Relaxed surfaces of Sr4Os6O19 (I23)

Miller indices refer to the conventional cell with roughly a = 9.3 Å. A slab's termination, or an adsorbate's site, needn't be the most stable one. Unless it was free, the lattice is the bulk crystal's, which may come from another functional.

A (100) slab (38 O, 12 Os and 8 Sr atoms), relaxed in RPBE:
58
Lattice="9.3443 0 0 0 9.3443 0 0 0 25.4983" pbc="T T F"
O 0.062 3.181 7.654
O 9.282 6.163 7.654
Os 0 4.672 8.637
O 4.672 4.672 8.742
O 1.902 4.659 8.883
O 7.442 4.685 8.883
Sr 1.323 1.599 9.278
Sr 8.022 7.745 9.278
O 3.329 2.699 10.233
Os 5.979 4.63 10.204
Os 3.365 4.714 10.204
O 6.016 6.645 10.233
O 6.031 2.673 10.255
O 9.328 3.407 10.305
O 0.016 5.938 10.305
O 3.313 6.671 10.255
O 3.114 0.029 10.42
O 6.23 9.315 10.42
O 0 0 10.457
Os 4.687 1.278 10.466
Os 4.657 8.066 10.466
O 1.957 4.693 11.731
O 4.672 4.672 11.724
O 7.387 4.651 11.731
Os 0 4.672 11.797
Sr 7.887 1.362 11.883
Sr 1.458 7.982 11.883
O 4.737 1.451 12.407
O 4.607 7.893 12.407
O 0.065 3.221 13.088
O 9.28 6.123 13.088
Sr 3.215 3.31 13.613
Sr 6.13 6.034 13.613
Os 4.672 0 13.699
O 0 0 13.772
O 2.715 0.021 13.765
O 6.629 9.323 13.765
Os 0.015 3.394 15.029
O 4.672 4.672 15.038
Os 9.329 5.951 15.029
O 7.786 4.643 15.075
O 1.558 4.701 15.075
O 4.656 1.265 15.191
O 1.359 1.999 15.241
O 7.985 7.345 15.241
O 4.688 8.079 15.191
Os 1.307 0.042 15.291
O 8.001 1.973 15.263
O 1.343 7.371 15.263
Os 8.037 9.303 15.291
Sr 5.995 3.073 16.217
Sr 3.349 6.271 16.217
O 6.574 0.013 16.612
O 2.77 9.331 16.612
O 0 0 16.754
Os 4.672 0 16.859
O 4.734 1.491 17.841
O 4.61 7.853 17.841

A (100) slab with O added as an adsorbate (39 O, 12 Os and 8 Sr atoms, net moment 0.9 μB), relaxed in RPBE with the first 37 atoms held:
59
Lattice="9.3443 0 0 0 9.3443 0 0 0 25.4983" pbc="T T F"
O 0.062 3.181 6.404
O 9.282 6.163 6.404
Os 0 4.672 7.387
O 4.672 4.672 7.492
O 1.902 4.659 7.633
O 7.442 4.685 7.633
Sr 1.323 1.599 8.028
Sr 8.022 7.745 8.028
O 3.329 2.699 8.983
O 6.031 2.673 9.005
Os 5.979 4.63 8.954
Os 3.365 4.714 8.954
O 6.016 6.645 8.983
O 3.313 6.671 9.005
O 9.328 3.407 9.055
O 0.016 5.938 9.055
O 0 0 9.207
O 3.114 0.029 9.17
Os 4.687 1.278 9.216
Os 4.657 8.066 9.216
O 6.23 9.315 9.17
Os 0 4.672 10.547
O 1.957 4.693 10.481
O 4.672 4.672 10.474
O 7.387 4.651 10.481
Sr 7.887 1.362 10.633
Sr 1.458 7.982 10.633
O 4.737 1.451 11.157
O 4.607 7.893 11.157
O 0.065 3.221 11.838
O 9.28 6.123 11.838
Os 4.672 0 12.449
Sr 3.215 3.31 12.363
Sr 6.13 6.034 12.363
O 0 0 12.522
O 2.715 0.021 12.515
O 6.629 9.323 12.515
O 7.792 4.613 13.556
O 1.552 4.73 13.555
Os 0.041 3.404 13.82
O 4.672 4.672 13.821
Os 9.304 5.938 13.82
O 4.673 1.269 13.938
O 4.671 8.074 13.937
Os 1.308 0.035 14.037
O 1.36 2.008 14.003
O 8.034 1.973 14.025
O 7.985 7.335 14.002
O 1.311 7.369 14.025
Os 8.036 9.307 14.037
Sr 6.058 3.123 14.983
Sr 3.287 6.221 14.984
O 6.557 0 15.347
O 2.788 9.342 15.347
O 0 4.67 15.367
O 0 9.343 15.499
Os 4.672 -0.001 15.607
O 4.742 1.485 16.586
O 4.602 7.857 16.586

A (100) slab with CO added as an adsorbate (1 C, 39 O, 12 Os and 8 Sr atoms, net moment 0.7 μB), relaxed in RPBE with the first 37 atoms held:
60
Lattice="9.3443 0 0 0 9.3443 0 0 0 25.4983" pbc="T T F"
O 0.062 3.181 6.404
O 9.282 6.163 6.404
Os 0 4.672 7.387
O 4.672 4.672 7.492
O 1.902 4.659 7.633
O 7.442 4.685 7.633
Sr 1.323 1.599 8.028
Sr 8.022 7.745 8.028
O 3.329 2.699 8.983
O 6.031 2.673 9.005
Os 5.979 4.63 8.954
Os 3.365 4.714 8.954
O 6.016 6.645 8.983
O 3.313 6.671 9.005
O 9.328 3.407 9.055
O 0.016 5.938 9.055
O 0 0 9.207
O 3.114 0.029 9.17
Os 4.687 1.278 9.216
Os 4.657 8.066 9.216
O 6.23 9.315 9.17
Os 0 4.672 10.547
O 1.957 4.693 10.481
O 4.672 4.672 10.474
O 7.387 4.651 10.481
Sr 7.887 1.362 10.633
Sr 1.458 7.982 10.633
O 4.737 1.451 11.157
O 4.607 7.893 11.157
O 0.065 3.221 11.838
O 9.28 6.123 11.838
Os 4.672 0 12.449
Sr 3.215 3.31 12.363
Sr 6.13 6.034 12.363
O 0 0 12.522
O 2.715 0.021 12.515
O 6.629 9.323 12.515
Os 0.014 3.365 13.771
O 7.79 4.576 13.842
O 4.663 4.672 13.791
O 1.398 7.401 13.848
O 4.658 1.273 13.933
O 1.544 4.624 13.85
O 7.922 7.379 13.878
O 4.683 8.083 13.941
Os 1.326 0.023 14.019
O 8.012 1.945 14.005
O 1.335 1.968 13.992
Os 9.321 5.964 13.981
Os 8.015 9.295 14.02
Sr 3.294 6.256 14.948
Sr 5.992 3.09 14.981
O 6.568 0.021 15.345
O 2.774 9.335 15.343
O 0.001 9.225 15.463
Os 4.668 9.337 15.606
C 9.293 5.918 15.845
O 4.726 1.482 16.584
O 4.61 7.846 16.578
O 9.264 5.826 17.015
